Relaxed structures from a DFT study of interstitial H in amorphous In-Ga-Zn oxide (In:Ga:Zn = 1:1:2)

They can include metastable forms and reference structures, such as a clean host or a free molecule. Learned potentials proposed many of the starting structures, and made any amorphous part.

A periodic cell (Ga18HIn18O90Zn36, charge +1), relaxed in HSE06:
163
Lattice="12.8336 0 0 0 12.8336 0 0 0 12.8336" pbc="T T T"
O 3.032 7.179 0.012
O 2.195 12.591 0.017
O 11.472 5.359 0.125
Zn 4.882 7.871 0.066
O 7.845 9.326 0.074
O 8.1 5.883 0.205
Zn 5.725 12.399 0.166
Zn 11.826 1.629 0.506
O 7.614 12.689 0.697
Zn 8.14 7.598 1.05
Ga 8.311 1.65 1.129
O 3.641 2.09 1.104
O 0.631 7.104 1.144
O 12.446 12.671 1.135
O 10.149 7.827 1.236
O 1.601 10.02 1.311
Zn 3.062 11.2 1.282
Ga 2.144 1.062 1.383
O 10.125 1.379 1.37
O 0.801 2.353 1.367
Ga 2.224 6.22 1.424
O 9.943 10.656 1.402
Zn 7.937 10.786 1.425
O 5.566 4.604 1.499
O 4.856 11.517 1.613
In 11.623 6.491 1.926
O 5.418 7.759 1.885
Zn 4.104 3.547 2.236
In 10.752 12.402 2.26
O 2.525 4.792 2.614
Zn 10.394 9.182 2.623
O 7.863 2.151 2.826
Zn 0.711 3.613 2.807
In 6.284 5.997 2.82
Zn 1.09 8.812 2.83
O 2.468 0.048 2.909
O 7.945 7.171 2.927
O 2.616 7.491 2.961
O 7.071 10.546 3.13
O 12.125 4.979 3.222
O 12.038 8.413 3.238
Ga 4.338 8.148 3.288
Ga 5.351 11.12 3.335
Zn 0.986 11.895 3.582
O 9.202 12.433 3.654
Zn 6.536 2.922 3.911
O 12.066 12.488 3.896
O 4.632 2.788 4.015
O 4.187 9.823 3.972
Zn 3.731 0.874 4.215
O 4.841 6.634 4.347
O 9.38 9.414 4.298
Ga 8.391 10.962 4.339
In 2.884 5.822 4.449
O 1.091 10.14 4.385
In 9.053 1.507 4.478
O 7.012 4.84 4.486
Ga 8.456 7.827 4.542
O 5.247 12.475 4.572
O 0.723 3.32 4.736
Zn 12.024 9.481 4.876
Ga 12.57 4.85 5.032
O 9.75 6.555 5.006
Ga 8.797 5.007 5.2
O 1.023 6.232 5.187
O 9.334 3.326 5.341
Zn 2.755 10.03 5.387
O 7.159 1.605 5.593
O 7.093 7.836 5.745
Ga 11.687 12.586 5.683
O 3.062 1.492 5.906
O 7.712 11.436 5.985
Ga 6.429 12.802 5.967
O 10.282 0.841 6.053
Zn 1.226 2.098 6.12
O 11.151 10.847 6.095
In 4.268 3.076 6.15
O 3.549 5.011 6.247
In 6.128 5.948 6.296
O 2.77 8.258 6.343
O 12.204 8.21 6.416
O 0.386 0.344 6.526
Ga 1.065 7.503 6.505
O 11.699 4.981 6.627
Zn 10.806 6.748 6.662
O 2.864 11.475 6.714
Zn 7.8 3.037 6.844
O 8.1 5.248 6.929
Zn 7.042 9.274 7.038
O 5.923 3.822 7.142
Zn 9.397 11.307 7.175
O 5.17 9.737 7.349
Zn 11.895 9.816 7.575
O 5.603 12.711 7.629
Ga 4.117 8.243 7.668
Ga 4.351 11.338 7.72
Ga 1.398 12.143 7.683
O 1.423 3.341 7.777
Zn 2.383 5.021 7.796
O 8.744 9.613 7.787
Zn 10.338 1.534 7.877
O 5.339 6.915 7.971
H 4.459 1.453 8.139
O 1.102 6.613 8.098
Zn 12.454 4.04 8.159
O 0.668 10.597 8.241
O 8.916 2.847 8.444
O 4.128 2.305 8.471
O 10.058 6.736 8.496
O 10.208 12.44 8.477
In 8.929 4.987 8.834
O 11.744 2.338 8.965
Zn 2.26 2.299 9.148
O 1.662 0.382 9.209
In 5.721 3.5 9.268
O 3.236 8.464 9.281
O 11.493 9.067 9.311
In 9.281 8.709 9.515
O 4.068 11.572 9.539
O 3.021 5.513 9.637
Ga 2.074 7.101 9.582
O 6.73 1.749 9.777
O 7.055 5.003 9.815
Zn 6.175 6.804 9.842
In 11.74 7.034 9.795
In 5.817 12.763 9.867
Zn 12.774 1.045 10.046
O 12.369 5.059 9.982
O 7.257 8.429 10.075
Zn 0.183 10.224 10.071
Ga 10.495 12.072 10.21
In 8.54 2.344 10.603
Zn 11.384 3.488 10.631
Zn 3.604 9.934 10.555
O 9.606 4.211 10.738
O 12.267 12.082 10.74
Zn 2.813 0.068 10.911
O 0.797 7.305 10.894
O 9.599 10.606 10.969
O 6.837 11.416 11.048
O 9.578 0.622 11.099
O 2.497 2.148 11.06
O 10.118 7.538 11.147
O 5.001 3.752 11.324
O 1.797 10.209 11.259
Ga 6.736 9.584 11.394
O 4.731 0.398 11.614
In 3.635 5.38 11.586
O 12.451 2.268 11.651
O 5.446 6.41 11.667
O 4.965 9.465 11.84
Zn 0.218 5.586 11.927
Zn 8.451 12.092 11.852
Zn 4.215 2.189 12.102
Zn 9.769 5.719 12.137
Zn 1.316 2.995 12.328
O 12.281 9.599 12.281
In 6.635 4.626 12.457
In 10.272 9.241 12.478
O 7.72 2.711 12.559
O 1.903 4.826 12.64
In 1.306 8.558 12.563
In 0.414 11.408 12.637

A periodic cell (Ga18HIn18O90Zn36, charge -1), relaxed in r2SCAN:
163
Lattice="12.8336 0 0 0 12.8336 0 0 0 12.8336" pbc="T T T"
O 2.2 12.601 0.025
O 3.031 7.21 0.054
Zn 4.886 7.911 0.098
O 7.846 9.346 0.083
O 11.447 5.321 0.159
O 8.121 5.931 0.156
Zn 5.716 12.361 0.158
Zn 11.769 1.686 0.484
O 7.608 12.718 0.721
O 3.513 2.188 1.055
O 0.582 7.104 1.106
Zn 8.11 7.614 1.056
O 12.412 12.728 1.09
Ga 8.275 1.696 1.151
O 10.13 7.843 1.233
O 1.593 10.054 1.335
Ga 2.077 1.086 1.38
O 10.099 1.437 1.405
O 0.721 2.369 1.355
O 9.938 10.681 1.391
Zn 7.936 10.814 1.424
Zn 3.052 11.252 1.378
O 5.544 4.623 1.453
Ga 2.185 6.267 1.474
O 4.883 11.486 1.641
In 11.597 6.495 1.949
O 5.399 7.751 1.908
Zn 4.065 3.566 2.227
In 10.749 12.431 2.253
O 2.436 4.787 2.565
Zn 10.411 9.21 2.599
O 7.825 2.274 2.832
Zn 0.703 3.656 2.768
O 2.471 0.008 2.863
In 6.258 5.959 2.863
O 7.929 7.171 2.91
Zn 1.116 8.835 2.862
O 2.559 7.479 2.968
O 7.104 10.503 3.134
H 5.139 1.529 3.156
O 12.054 8.435 3.209
O 12.136 5.008 3.268
Ga 4.271 8.1 3.299
Ga 5.368 11.031 3.366
Zn 1.028 11.901 3.644
O 9.172 12.463 3.627
Zn 6.285 2.869 3.82
O 4.119 9.791 3.943
O 12.079 12.464 3.879
Zn 3.946 0.828 4.059
O 4.517 3.751 4.153
O 9.425 9.409 4.293
Ga 8.428 10.957 4.337
O 4.841 6.672 4.382
O 1.098 10.146 4.428
In 9.007 1.556 4.452
O 7.061 4.852 4.502
In 3.07 5.493 4.51
Ga 8.458 7.824 4.523
O 0.762 3.296 4.694
O 5.212 12.222 4.75
Zn 12.009 9.499 4.846
O 9.779 6.554 4.95
Ga 12.652 4.842 5.063
Ga 8.793 5.02 5.235
O 1.205 6.103 5.279
O 9.329 3.325 5.441
Zn 2.776 10.009 5.425
O 7.095 1.571 5.548
O 3.185 1.524 5.682
O 7.084 7.864 5.711
Ga 11.704 12.602 5.669
O 10.295 0.862 6.019
O 7.793 11.418 5.995
Ga 6.465 12.74 5.994
Zn 1.346 2.086 6.055
O 11.174 10.858 6.094
In 4.385 3.042 6.27
In 6.092 5.923 6.289
O 12.223 8.184 6.314
O 2.772 8.273 6.424
O 0.45 0.339 6.456
O 3.773 5.107 6.455
Ga 1.096 7.44 6.523
O 11.72 4.998 6.626
Zn 10.804 6.758 6.614
O 2.901 11.493 6.706
Zn 7.846 2.954 6.842
O 8.144 5.41 6.948
Zn 7.053 9.252 7.04
O 6.116 3.784 7.143
Zn 9.438 11.283 7.187
O 5.19 9.727 7.361
Zn 11.944 9.76 7.527
O 1.399 3.314 7.705
Ga 4.147 8.229 7.706
Ga 4.386 11.344 7.719
Ga 1.419 12.13 7.653
O 5.727 12.622 7.681
Zn 10.379 1.557 7.842
O 8.766 9.59 7.769
Zn 2.774 4.68 8.037
O 5.425 6.953 8.021
Zn 12.51 4.075 8.156
O 0.692 10.583 8.21
O 0.815 6.908 8.252
O 8.956 2.844 8.445
O 3.945 2.928 8.434
O 10.104 6.766 8.467
O 10.215 12.466 8.463
In 8.939 5.013 8.818
O 11.769 2.342 8.946
Zn 2.29 2.244 9.113
O 1.675 0.361 9.178
In 5.697 3.564 9.276
O 3.274 8.485 9.324
O 11.489 9.138 9.294
In 9.315 8.688 9.501
O 4.054 11.589 9.545
Ga 2.034 7.174 9.582
O 2.975 5.612 9.689
In 11.855 7.059 9.665
O 6.708 1.803 9.791
O 7.082 5.019 9.885
Zn 6.195 6.834 9.867
In 5.801 12.812 9.856
Zn 12.804 1.066 10.025
O 12.402 5.045 9.989
Zn 0.185 10.251 10.048
O 7.282 8.461 10.092
Ga 10.501 12.094 10.201
In 8.545 2.376 10.595
Zn 11.393 3.496 10.606
Zn 3.611 9.962 10.576
O 9.629 4.243 10.725
O 12.282 12.102 10.712
Zn 2.811 0.043 10.917
O 2.458 2.099 11.048
O 0.795 7.33 10.953
O 9.585 10.646 10.974
O 9.595 0.647 11.11
O 10.186 7.537 11.122
O 6.815 11.464 11.1
O 1.792 10.246 11.243
O 4.972 3.792 11.368
Ga 6.741 9.616 11.401
O 4.722 0.42 11.636
O 12.443 2.268 11.632
In 3.62 5.432 11.638
O 5.444 6.476 11.668
O 4.969 9.507 11.866
Zn 8.456 12.132 11.872
Zn 0.183 5.62 11.95
Zn 4.183 2.215 12.088
Zn 9.797 5.762 12.101
Zn 1.31 3.013 12.313
O 12.274 9.634 12.29
In 6.642 4.668 12.429
In 10.265 9.243 12.459
O 7.726 2.738 12.556
O 1.867 4.835 12.621
In 1.304 8.59 12.584
In 0.415 11.44 12.63

A periodic cell (Ga18HIn18O90Zn36, charge -1), relaxed in HSE06:
163
Lattice="12.8336 0 0 0 12.8336 0 0 0 12.8336" pbc="T T T"
O 3.022 7.214 0.032
O 2.199 12.606 0.038
O 8.122 5.93 0.128
Zn 4.884 7.907 0.085
O 7.843 9.35 0.066
O 11.449 5.316 0.164
Zn 5.677 12.491 0.304
Zn 11.795 1.675 0.491
O 7.597 12.715 0.7
Zn 8.118 7.604 1.038
Ga 8.289 1.698 1.132
O 3.571 2.171 1.072
O 0.579 7.08 1.059
O 12.388 12.709 1.09
O 10.14 7.841 1.225
O 1.583 10.054 1.32
Ga 2.117 1.097 1.384
O 10.101 1.44 1.396
O 0.759 2.365 1.351
O 5.569 4.658 1.447
O 9.927 10.679 1.405
Zn 7.924 10.793 1.419
Zn 3.033 11.253 1.389
Ga 2.195 6.297 1.469
O 4.858 11.492 1.693
In 11.608 6.502 1.931
O 5.379 7.736 1.901
Zn 4.084 3.62 2.188
In 10.723 12.434 2.243
O 2.461 4.812 2.558
Zn 10.388 9.195 2.605
O 7.8 2.23 2.816
Zn 0.712 3.668 2.756
O 2.438 0.01 2.874
In 6.262 5.958 2.888
O 7.906 7.216 2.898
O 2.533 7.511 2.931
Zn 1.104 8.866 2.86
H 5.063 1.305 3.079
O 7.102 10.539 3.142
O 12.052 8.446 3.196
O 12.154 5.029 3.255
Ga 4.25 8.087 3.28
Ga 5.362 11.008 3.401
Zn 0.975 11.915 3.637
O 9.168 12.48 3.636
Zn 6.143 2.487 3.736
O 12.037 12.475 3.873
O 4.118 9.767 3.955
Zn 3.87 0.735 4.136
O 4.588 3.671 4.122
O 9.408 9.418 4.292
Ga 8.432 10.972 4.34
O 4.796 6.662 4.356
O 1.096 10.167 4.426
In 8.989 1.562 4.455
In 3.075 5.467 4.507
Ga 8.437 7.831 4.522
O 7.077 5.037 4.577
O 0.787 3.32 4.681
Zn 12.016 9.494 4.849
O 5.196 12.179 4.8
Ga 12.672 4.861 5.047
O 9.775 6.59 4.969
Ga 8.801 5.057 5.255
O 1.226 6.115 5.268
O 9.287 3.341 5.403
Zn 2.769 10.01 5.434
O 7.054 1.547 5.518
O 3.198 1.552 5.719
O 7.082 7.899 5.729
Ga 11.683 12.616 5.665
O 10.288 0.889 6.016
O 7.805 11.428 6.002
Ga 6.46 12.717 6.025
Zn 1.347 2.113 6.064
O 11.175 10.868 6.098
In 4.427 3.058 6.255
In 6.135 5.951 6.305
O 12.24 8.188 6.315
O 0.449 0.344 6.42
O 3.767 5.075 6.423
O 2.768 8.284 6.445
Ga 1.105 7.436 6.526
O 11.74 5.004 6.605
Zn 10.813 6.758 6.63
O 2.898 11.498 6.722
Zn 7.846 2.988 6.816
O 8.178 5.405 6.987
Zn 7.056 9.271 7.067
O 6.126 3.795 7.153
Zn 9.447 11.279 7.209
O 5.186 9.742 7.415
Zn 11.96 9.76 7.527
Ga 1.405 12.15 7.638
O 1.406 3.319 7.717
Ga 4.146 8.239 7.716
Ga 4.371 11.355 7.749
O 5.72 12.62 7.705
O 8.766 9.6 7.805
Zn 10.362 1.557 7.86
Zn 2.796 4.673 8.031
O 5.408 6.946 8.011
Zn 12.521 4.088 8.156
O 0.815 6.908 8.25
O 0.681 10.615 8.214
O 8.93 2.835 8.447
O 3.966 2.951 8.427
O 10.117 6.753 8.489
O 10.227 12.468 8.477
In 8.947 5.001 8.841
O 11.765 2.356 8.941
Zn 2.33 2.227 9.095
O 1.659 0.379 9.158
In 5.715 3.551 9.277
O 3.265 8.484 9.326
O 11.5 9.13 9.292
In 9.332 8.679 9.511
Ga 2.028 7.175 9.578
O 4.034 11.622 9.572
O 2.971 5.621 9.682
In 11.859 7.063 9.674
O 6.694 1.796 9.814
O 7.084 5.005 9.881
Zn 6.208 6.819 9.863
In 5.812 12.798 9.878
Zn 12.796 1.071 10.017
O 12.4 5.059 9.994
Zn 0.184 10.27 10.048
O 7.312 8.421 10.095
Ga 10.498 12.099 10.218
In 8.532 2.37 10.595
Zn 11.407 3.503 10.602
Zn 3.612 9.958 10.579
O 9.628 4.218 10.722
O 12.279 12.113 10.725
Zn 2.824 0.035 10.921
O 0.795 7.344 10.946
O 6.892 11.409 10.932
O 2.482 2.072 11.044
O 9.619 10.64 10.992
O 9.567 0.644 11.105
O 10.206 7.548 11.128
O 1.791 10.255 11.252
O 4.977 3.801 11.367
Ga 6.756 9.61 11.368
O 12.449 2.27 11.634
In 3.622 5.435 11.617
O 4.763 0.409 11.671
O 5.436 6.465 11.659
O 4.991 9.497 11.842
Zn 8.423 12.111 11.841
Zn 0.197 5.64 11.971
Zn 4.195 2.216 12.077
Zn 9.807 5.756 12.096
Zn 1.32 3.004 12.288
O 12.279 9.646 12.305
In 6.638 4.676 12.43
In 10.281 9.246 12.465
O 7.724 2.744 12.553
O 1.887 4.82 12.597
In 1.296 8.598 12.576
In 0.416 11.445 12.634

A periodic cell (Ga18HIn18O90Zn36, charge -1), relaxed in r2SCAN:
163
Lattice="12.8336 0 0 0 12.8336 0 0 0 12.8336" pbc="T T T"
Zn 5.741 12.318 0.043
O 3.039 7.212 0.07
Zn 4.883 7.937 0.064
O 7.838 9.355 0.062
O 11.452 5.349 0.186
O 8.109 5.932 0.199
Zn 11.796 1.684 0.496
O 7.615 12.717 0.698
O 3.611 2.11 1.123
Zn 8.105 7.642 1.055
O 12.464 12.736 1.11
Ga 8.304 1.668 1.154
O 0.627 7.144 1.21
O 10.129 7.843 1.234
Zn 3.065 11.219 1.249
O 1.584 10.061 1.345
Ga 2.099 1.079 1.358
O 10.128 1.402 1.386
O 0.773 2.397 1.369
O 9.947 10.675 1.384
Zn 7.939 10.825 1.412
O 5.533 4.647 1.467
Ga 2.217 6.24 1.475
O 4.89 11.392 1.47
O 5.427 7.788 1.874
In 11.605 6.511 1.973
Zn 4.109 3.572 2.239
In 10.789 12.412 2.257
Zn 10.379 9.201 2.611
O 2.525 4.804 2.657
Zn 0.739 3.639 2.825
In 6.283 5.993 2.827
Zn 1.093 8.806 2.846
O 2.475 0.037 2.86
O 7.89 2.208 2.85
O 7.941 7.185 2.921
O 2.613 7.502 3.014
O 7.076 10.513 3.106
O 12.028 8.435 3.232
Ga 5.357 11.176 3.241
O 12.177 5.017 3.28
Ga 4.342 8.187 3.279
Zn 1.06 11.849 3.598
O 9.224 12.414 3.628
O 4.175 9.885 3.927
O 12.127 12.447 3.884
O 4.615 2.874 4.03
Zn 6.513 2.864 3.958
Zn 3.761 0.963 4.097
O 5.419 12.772 4.12
O 4.853 6.683 4.342
O 9.398 9.388 4.299
Ga 8.401 10.938 4.318
O 1.113 10.109 4.418
In 9.017 1.467 4.508
O 6.994 4.832 4.501
In 2.938 5.79 4.527
Ga 8.435 7.812 4.56
O 0.74 3.303 4.746
Zn 11.997 9.515 4.854
O 9.737 6.52 4.977
Ga 12.607 4.839 5.096
Ga 8.741 4.994 5.295
O 1.094 6.176 5.346
Zn 2.791 10.003 5.412
O 9.234 3.291 5.463
O 7.113 1.484 5.587
O 7.042 7.866 5.734
Ga 11.748 12.596 5.674
O 3.105 1.425 5.857
H 5.27 11.266 5.916
Ga 6.294 12.632 5.867
O 10.366 0.89 6.025
O 7.803 11.445 5.963
Zn 1.298 2.106 6.141
O 11.162 10.871 6.081
In 4.42 2.902 6.284
O 3.787 4.969 6.254
In 6.055 5.904 6.3
O 2.782 8.229 6.427
O 12.163 8.227 6.353
O 0.447 0.34 6.522
Zn 10.777 6.768 6.632
Ga 1.036 7.526 6.59
O 11.665 4.987 6.651
O 2.894 11.415 6.739
Zn 7.815 2.798 6.904
O 8.089 5.461 6.975
O 6.121 3.737 7.135
Zn 7.053 9.277 7.051
Zn 9.401 11.331 7.158
Zn 11.878 9.82 7.56
Ga 4.516 11.356 7.588
O 1.402 3.377 7.736
O 5.258 9.638 7.681
Ga 1.464 12.124 7.683
O 5.729 12.797 7.703
Ga 4.119 8.206 7.784
O 8.784 9.608 7.753
Zn 10.409 1.563 7.854
Zn 2.86 4.697 7.957
O 5.277 6.797 8.052
Zn 12.516 4.118 8.187
O 0.661 10.6 8.225
O 0.749 6.934 8.289
O 3.941 2.98 8.445
O 8.967 2.84 8.464
O 10.082 6.763 8.485
O 10.221 12.468 8.452
In 8.923 5.004 8.816
O 11.782 2.359 8.963
Zn 2.284 2.303 9.144
O 1.682 0.399 9.194
In 5.705 3.563 9.289
O 11.472 9.147 9.322
O 3.205 8.431 9.373
In 9.301 8.701 9.496
O 4.043 11.606 9.462
Ga 1.978 7.121 9.618
O 2.893 5.544 9.688
In 11.814 7.068 9.705
In 5.787 0 9.807
O 6.714 1.835 9.857
O 7.08 5.02 9.903
Zn 6.187 6.827 9.856
Zn 12.81 1.074 10.034
O 12.386 5.054 10.021
O 7.278 8.443 10.08
Zn 0.194 10.241 10.055
Ga 10.504 12.095 10.189
Zn 3.607 10.001 10.486
In 8.553 2.384 10.627
Zn 11.377 3.492 10.613
O 9.624 4.259 10.741
O 12.28 12.111 10.715
Zn 2.834 0.055 10.867
O 0.763 7.303 11.006
O 9.58 10.65 10.965
O 9.605 0.649 11.104
O 2.467 2.148 11.077
O 10.159 7.542 11.137
O 6.796 11.479 11.094
O 1.796 10.236 11.252
O 4.969 3.796 11.395
Ga 6.729 9.621 11.371
O 4.709 0.435 11.586
O 12.448 2.286 11.648
In 3.618 5.431 11.623
O 5.437 6.475 11.661
O 4.951 9.498 11.796
Zn 8.458 12.132 11.85
Zn 0.174 5.591 11.957
Zn 4.192 2.209 12.119
Zn 9.787 5.771 12.13
Zn 1.305 3.039 12.323
O 12.274 9.632 12.301
In 6.645 4.668 12.43
In 10.262 9.253 12.46
O 7.75 2.754 12.593
In 1.308 8.589 12.597
In 0.411 11.447 12.612
O 1.881 4.858 12.69
O 2.201 12.611 12.823

A periodic cell (Ga18HIn18O90Zn36, charge -1), relaxed in HSE06:
163
Lattice="12.8336 0 0 0 12.8336 0 0 0 12.8336" pbc="T T T"
O 3.027 7.208 0.056
Zn 4.872 7.924 0.057
O 7.845 9.352 0.064
Zn 5.748 12.329 0.06
O 11.453 5.359 0.184
O 8.104 5.925 0.168
Zn 11.813 1.674 0.498
O 7.623 12.715 0.696
Zn 8.125 7.621 1.048
O 3.611 2.125 1.117
O 12.45 12.718 1.105
Ga 8.309 1.666 1.157
O 0.628 7.138 1.188
O 10.139 7.842 1.232
Zn 3.06 11.233 1.244
O 1.593 10.054 1.326
Ga 2.113 1.086 1.359
O 10.129 1.392 1.369
O 0.783 2.392 1.365
O 9.953 10.674 1.393
Zn 7.946 10.817 1.416
O 5.563 4.643 1.502
Ga 2.22 6.254 1.47
O 4.885 11.402 1.482
O 5.404 7.778 1.873
In 11.618 6.519 1.957
Zn 4.116 3.575 2.245
In 10.78 12.416 2.251
Zn 10.378 9.195 2.616
O 2.532 4.821 2.652
Zn 0.732 3.648 2.814
In 6.268 6.012 2.847
Zn 1.098 8.831 2.84
O 2.472 0.057 2.866
O 7.898 2.189 2.856
O 7.925 7.19 2.919
O 2.604 7.508 3.007
O 7.075 10.528 3.107
O 12.037 8.447 3.224
Ga 5.357 11.175 3.248
O 12.182 5.04 3.27
Ga 4.329 8.191 3.273
Zn 1.049 11.881 3.609
O 9.232 12.415 3.632
O 4.179 9.882 3.928
O 12.107 12.441 3.879
O 4.632 2.874 4.031
Zn 6.534 2.877 3.964
Zn 3.776 0.966 4.111
O 5.412 12.754 4.147
O 4.838 6.695 4.339
O 9.379 9.384 4.291
Ga 8.402 10.942 4.314
O 1.127 10.13 4.413
In 9.006 1.45 4.522
O 6.985 4.853 4.51
In 2.941 5.802 4.519
Ga 8.427 7.81 4.556
O 0.717 3.297 4.73
Zn 12.029 9.517 4.857
O 9.72 6.52 4.984
Ga 12.612 4.842 5.082
Ga 8.735 4.994 5.291
O 1.108 6.168 5.346
O 9.209 3.289 5.435
Zn 2.798 10.011 5.422
O 7.117 1.469 5.597
O 7.046 7.846 5.742
Ga 11.737 12.595 5.67
O 3.111 1.455 5.86
H 5.28 11.247 5.934
Ga 6.302 12.62 5.887
O 10.373 0.903 6.022
O 7.816 11.449 5.957
Zn 1.293 2.112 6.131
O 11.165 10.869 6.083
O 3.779 4.979 6.242
In 4.411 2.933 6.274
In 6.07 5.901 6.319
O 12.175 8.222 6.349
O 2.773 8.234 6.438
O 0.454 0.328 6.492
O 11.675 4.989 6.635
Zn 10.776 6.759 6.634
Ga 1.038 7.512 6.591
O 2.902 11.419 6.757
Zn 7.81 2.811 6.894
O 8.094 5.437 6.978
O 6.109 3.739 7.127
Zn 7.043 9.255 7.065
Zn 9.4 11.31 7.165
Zn 11.894 9.812 7.556
Ga 4.516 11.354 7.613
O 1.405 3.379 7.732
O 5.248 9.634 7.693
Ga 1.459 12.132 7.675
O 5.746 12.771 7.729
Ga 4.113 8.204 7.787
O 8.768 9.601 7.779
Zn 10.394 1.552 7.867
Zn 2.859 4.701 7.957
O 5.279 6.805 8.046
Zn 12.52 4.118 8.181
O 0.653 10.619 8.23
O 0.745 6.935 8.29
O 3.951 3.008 8.443
O 8.95 2.836 8.467
O 10.078 6.746 8.494
O 10.219 12.456 8.456
In 8.917 4.991 8.817
O 11.78 2.361 8.955
Zn 2.306 2.292 9.124
O 1.673 0.408 9.182
In 5.713 3.555 9.288
O 11.469 9.136 9.315
O 3.195 8.429 9.368
In 9.305 8.691 9.502
O 4.045 11.612 9.483
Ga 1.966 7.127 9.619
O 2.89 5.561 9.688
In 11.806 7.068 9.703
In 5.796 12.824 9.822
O 6.703 1.833 9.868
O 7.074 5.015 9.873
Zn 6.195 6.821 9.867
Zn 12.804 1.075 10.036
O 12.376 5.066 10.019
O 7.292 8.435 10.094
Zn 0.185 10.252 10.056
Ga 10.497 12.095 10.192
Zn 3.606 9.99 10.491
In 8.535 2.386 10.632
Zn 11.382 3.493 10.598
O 9.617 4.24 10.731
O 12.269 12.113 10.724
Zn 2.841 0.06 10.864
O 0.752 7.316 10.999
O 9.591 10.65 10.978
O 9.583 0.652 11.079
O 2.476 2.138 11.066
O 10.165 7.554 11.136
O 6.802 11.472 11.091
O 1.788 10.234 11.258
O 4.976 3.802 11.401
Ga 6.74 9.618 11.375
O 4.722 0.434 11.592
O 12.448 2.291 11.647
In 3.615 5.426 11.608
O 5.428 6.454 11.667
O 4.965 9.484 11.787
Zn 8.459 12.13 11.848
Zn 0.18 5.605 11.957
Zn 4.196 2.207 12.11
Zn 9.79 5.759 12.119
Zn 1.313 3.03 12.312
O 12.272 9.64 12.313
In 6.632 4.659 12.463
In 10.269 9.255 12.464
O 7.747 2.754 12.599
In 1.297 8.592 12.591
In 0.412 11.445 12.614
O 1.887 4.854 12.669
O 2.192 12.617 12.827
